Computed properties of Cd4As2Se (P-6m2)

Cd4As2Se was built from Mg4As2Se (P-6m2; itself a randomly generated crystal) by replacing Mg by Cd.

Method
VASP relaxed the cell in r2SCAN, with PBE PAW potentials (As, Se, Cd), a 500 eV cutoff, Gaussian smearing of 0.1 eV. A copy was also relaxed with PBEsol (GPAW) and the machine-learned potential MACE-MPA-0.

Computing times, on virtual CPUs of a shared Intel Xeon server
Method | k-points | One run
r2SCAN (VASP) | 9×9×3 | not given
r2SCAN (GPAW) | 9×9×3 | 1.8 min on 4 CPUs
PBEsol (GPAW) | 9×9×3 | 77 s on 2 CPUs
revTPSS (VASP) | 9×9×3 | not given
HSE03 (VASP) | 5×5×2 | not given
MACE-MPA-0 | n/a | under 1 s on 1 CPU
One run is the wall time to compute the 7-atom cell from scratch, at fixed geometry with those k-points, plus any analysis of its bands, orbitals and charges, which differs between methods.

A machine-learned potential finds that this structure, once disturbed, distorts and gains at least 8 meV per atom. The density of states is a broadened average over interpolated bands, and can be 20% or more from the value at the Fermi level itself.

Structure
data_Cd4As2Se
_symmetry_space_group_name_H-M 'P-6m2'
_symmetry_Int_Tables_number 187
_cell_length_a 4.571
_cell_length_b 4.571
_cell_length_c 11.468
_cell_angle_alpha 90
_cell_angle_beta 90
_cell_angle_gamma 120
loop_
_atom_site_label
_atom_site_fract_x
_atom_site_fract_y
_atom_site_fract_z
Cd1 0.3333 0.6667 0.2373
Cd2 0 0 0.5
Cd3 0 0 0
As1 0 0 0.2189
Se1 0.3333 0.6667 0.5

Properties
Formation energy (eV/atom): r2SCAN gives −0.251, PBEsol gives −0.094, MACE-MPA-0 gives −0.183
Volume per atom (Å³): r2SCAN gives 29.65, PBEsol gives 28.63, MACE-MPA-0 gives 31.08
Bulk modulus (GPa): MACE-MPA-0 gives 39
Density of states at E_F (states/eV per atom): r2SCAN gives 0.07, PBEsol gives 0.08

It has no band gap in r2SCAN.

Stability
At 0 K, MACE-MPA-0 finds it unstable, with imaginary vibration at the zone centre (down to 35i cm⁻¹).